Relaxed crystal structures

YZrPd6 (P4/mmm), relaxed in r2SCAN:
{"group": "P4/mmm", "cell": {"a": 4.041, "c": 8.101}, "sites": [["Y", "1a", 0, 0, 0], ["Zr", "1b", 0, 0, 0.5], ["Pd", "1c", 0.5, 0.5, 0], ["Pd", "1d", 0.5, 0.5, 0.5], ["Pd", "4i", 0, 0.5, 0.2596]]}

ZrNbAg (P4/nmm), relaxed in r2SCAN:
{"group": "P4/nmm", "origin": 2, "cell": {"a": 3.425, "c": 9.833}, "sites": [["Zr", "2c", 0.25, 0.25, 0.2463], ["Nb", "2c", 0.25, 0.25, 0.576], ["Ag", "2c", 0.25, 0.25, 0.9243]]}

Zr3Cu2Tl2 (Cmmm), relaxed in r2SCAN:
{"group": "Cmmm", "cell": {"a": 4.197, "b": 20.288, "c": 3.207}, "sites": [["Zr", "2a", 0, 0, 0], ["Zr", "4i", 0, 0.1716, 0], ["Cu", "4j", 0, 0.2819, 0.5], ["Tl", "4j", 0, 0.4162, 0.5]]}

Zr3Cu2Tl2 (I4/mmm), relaxed in r2SCAN:
{"group": "I4/mmm", "cell": {"a": 3.258, "c": 26.971}, "sites": [["Zr", "2a", 0, 0, 0], ["Zr", "4e", 0, 0, 0.1208], ["Cu", "4e", 0, 0, 0.4407], ["Tl", "4e", 0, 0, 0.2971]]}

Mg2ZrSn (P4/nmm), relaxed in r2SCAN:
{"group": "P4/nmm", "origin": 2, "cell": {"a": 4.163, "c": 10.675}, "sites": [["Zr", "2c", 0.25, 0.25, 0.1078], ["Sn", "2c", 0.25, 0.25, 0.835], ["Mg", "4f", 0.75, 0.25, 0.3608]]}
